Relaxed surfaces of ZnMg3O4 (P63mc)

Miller indices refer to the conventional cell with roughly a = 6.6 Å, c = 5.1 Å. A slab's termination, or an adsorbate's site, needn't be the most stable one. Unless it was free, the lattice is the bulk crystal's, which may come from another functional.

A (10-10) slab (12 Mg, 16 O and 4 Zn atoms), relaxed in r2SCAN:
32
Lattice="5.1075 0 0 0 6.5341 0 0 0 23.7743" pbc="T T F"
O 0.598 0 7.248
O 0.592 3.267 7.24
Mg 2.468 0 7.324
Zn 2.41 3.267 7.528
Mg 0.015 1.632 8.054
O 3.15 1.611 8.138
Mg 0.015 4.902 8.054
O 3.15 4.923 8.138
O 0.587 1.622 9.991
O 0.587 4.912 9.991
Mg 2.56 1.632 10.054
Mg 2.56 4.902 10.054
Mg 0.018 0 10.938
Zn 0.021 3.267 10.909
O 3.13 3.267 10.949
O 3.145 0 10.951
O 0.576 0 12.826
O 0.591 3.267 12.824
Mg 2.571 3.267 12.836
Zn 2.575 0 12.865
Mg 0.007 1.635 13.72
Mg 0.007 4.899 13.72
O 3.141 1.645 13.784
O 3.141 4.889 13.784
O 0.597 1.656 15.636
O 0.597 4.878 15.636
Mg 2.569 1.635 15.721
Mg 2.569 4.899 15.721
Zn 4.964 0 16.246
Mg 5.021 3.267 16.45
O 3.146 0 16.535
O 3.152 3.267 16.526

A (11-20) slab (24 Mg, 32 O and 8 Zn atoms), relaxed in r2SCAN:
64
Lattice="5.1075 0 0 0 11.3173 0 0 0 27.4082" pbc="T T F"
O 3.155 4.744 7.17
O 0.601 6.573 7.17
Mg 5.035 4.816 7.252
Mg 2.482 6.502 7.252
Mg 2.572 3.693 8.685
O 0.593 3.753 8.745
Mg 0.019 7.625 8.685
O 3.147 7.565 8.745
O 3.155 1.876 8.889
O 0.601 9.442 8.889
Zn 4.988 2.011 9.12
Zn 2.435 9.306 9.12
Mg 2.555 0.942 10.444
Mg 0.013 4.734 10.401
O 3.135 4.705 10.355
O 0.581 6.613 10.355
Mg 2.567 6.583 10.401
Mg 0.001 10.375 10.444
O 0.592 0.934 10.529
O 3.146 10.384 10.529
O 0.57 3.769 12.017
Zn 2.571 3.754 11.996
O 3.124 7.549 12.017
Zn 0.017 7.563 11.996
O 3.134 1.856 12.118
O 0.58 9.461 12.118
Mg 0.006 1.896 12.152
Mg 2.56 9.421 12.152
Mg 0.011 4.717 13.642
O 3.138 4.718 13.645
O 0.584 6.6 13.645
Mg 2.564 6.601 13.642
O 0.584 0.941 13.763
Mg 2.564 0.942 13.767
Mg 0.011 10.375 13.767
O 3.138 10.376 13.763
O 0.58 3.802 15.29
Mg 2.56 3.762 15.257
O 3.134 7.515 15.29
Mg 0.006 7.555 15.257
Zn 0.017 1.904 15.413
O 3.124 1.89 15.392
O 0.57 9.427 15.392
Zn 2.571 9.413 15.413
O 3.146 4.725 16.879
O 0.592 6.592 16.879
Mg 2.567 0.925 17.007
Mg 0.001 4.716 16.964
Mg 2.555 6.601 16.964
Mg 0.013 10.393 17.007
O 0.581 0.954 17.053
O 3.135 10.363 17.053
Zn 2.435 3.647 18.288
Zn 4.988 7.67 18.288
O 0.601 3.783 18.52
O 3.155 7.534 18.52
O 3.147 1.906 18.664
Mg 0.019 1.966 18.724
O 0.593 9.411 18.664
Mg 2.572 9.351 18.724
Mg 2.482 0.843 20.156
O 0.601 0.915 20.238
O 3.155 10.403 20.238
Mg 5.035 10.474 20.156

A (21-30) slab (30 Mg, 40 O and 10 Zn atoms), relaxed in r2SCAN:
80
Lattice="5.1075 0 0 0 17.2875 0 0 0 26.4616" pbc="T T F"
O 0.602 0.569 7.176
Mg 2.482 0.511 7.271
O 3.157 16.057 7.499
Mg 5.037 16.142 7.561
O 0.6 3.681 8.322
Mg 0.019 1.866 8.484
O 3.15 1.814 8.558
Zn 2.424 3.579 8.589
Mg 2.574 15.311 9.184
O 0.595 15.381 9.227
O 0.603 6.76 9.443
Mg 2.473 6.737 9.505
Mg 0.02 4.951 9.638
O 3.153 4.944 9.719
O 3.152 13.547 9.675
Zn 4.984 13.721 9.865
O 0.584 1.196 10.315
Mg 2.569 1.169 10.373
O 0.597 9.868 10.456
Mg 0.02 8.055 10.722
Zn 2.424 9.785 10.702
Mg 0.015 16.644 10.681
O 3.137 16.6 10.651
O 3.152 8.01 10.787
Mg 2.557 12.939 11.384
O 0.587 4.328 11.479
Mg 2.566 4.293 11.525
O 0.596 12.941 11.453
Zn 0.025 2.456 11.738
O 3.127 2.434 11.768
Mg 0.002 11.098 11.787
O 3.15 11.122 11.852
O 0.571 16.02 12.458
Zn 2.582 16.004 12.465
O 0.585 7.437 12.566
Mg 2.564 7.417 12.612
Mg 0.001 14.188 12.842
Mg 0.022 5.579 12.897
O 3.142 5.568 12.902
O 3.136 14.14 12.854
O 0.589 1.841 13.56
Mg 2.576 1.83 13.564
Mg 2.555 10.509 13.62
O 0.583 10.557 13.608
Mg 0.01 17.279 13.849
O 3.139 17.259 13.896
Zn 0.028 8.692 13.996
O 3.125 8.677 14.004
O 0.596 13.575 14.609
O 0.574 4.975 14.694
Zn 2.579 4.953 14.724
Mg 2.556 13.599 14.675
Mg 0.012 3.116 14.937
O 3.14 3.081 14.983
O 3.15 11.755 15.009
Mg 0.003 11.758 15.077
Mg 2.574 16.641 15.74
O 0.599 16.686 15.674
O 0.583 8.096 15.811
Mg 2.568 8.053 15.781
Zn 4.978 14.912 15.76
O 3.15 14.829 16.005
Mg 0.016 6.24 16.089
O 3.138 6.213 16.147
Zn 2.43 10.976 16.597
O 0.599 2.465 16.742
Mg 2.574 2.458 16.823
O 0.598 11.149 16.787
O 3.156 0.649 17.018
Mg 5.027 0.672 16.956
O 3.149 9.316 17.234
Mg 0.021 9.386 17.278
Zn 4.977 3.83 17.872
O 0.596 5.595 17.904
Mg 2.572 5.543 17.977
O 3.154 3.728 18.139
Mg 2.483 8.555 18.901
O 0.603 8.64 18.963
Mg 5.035 6.898 19.19
O 3.156 6.84 19.286
